Relaxed point defects in TiGaAl2 (I4/mmm)

Each is one defect in a periodic cell, named by the atoms that it adds and removes. Nearby atoms may have rearranged, and its site needn't be the most stable one. Unless it was free, the lattice is the bulk crystal's, which may come from another functional.

One interstitial H atom (Al16Ga8HTi8), relaxed in r2SCAN with the lattice free:
33
Lattice="-7.6016 0 0 0 -7.6016 0 0 0 8.6685" pbc="T T T"
Ti -3.794 -3.799 0.009
Ti -0.002 -3.799 0.009
Ti -3.794 -0.007 0.009
Ti -0.002 -0.007 0.009
Al -1.898 -7.538 2.147
Al -1.898 -3.869 2.147
Al -7.534 -1.903 2.147
Al -3.864 -1.903 2.147
Al -5.699 -7.584 2.176
Al -7.58 -5.703 2.176
Al -3.818 -5.703 2.176
Al -5.699 -3.823 2.176
H -1.898 -1.903 2.537
Ti -5.699 -5.703 4.343
Ti -1.898 -5.703 4.328
Ga -7.596 -3.806 4.335
Ga -3.802 -3.806 4.335
Ti -5.699 -1.903 4.328
Ti -1.898 -1.903 4.33
Ga -7.596 0.001 4.335
Ga -3.802 0.001 4.335
Al -1.898 -7.599 6.495
Al -7.597 -5.703 6.501
Al -3.8 -5.703 6.501
Al -5.699 -3.805 6.501
Al -1.898 -3.808 6.495
Al -7.595 -1.903 6.495
Al -3.803 -1.903 6.495
Al -5.699 0 6.501
Ga -1.898 -5.703 8.629
Ga -5.699 -1.903 8.629
Ga -1.898 -1.903 8.607
Ga -5.699 -5.703 8.662
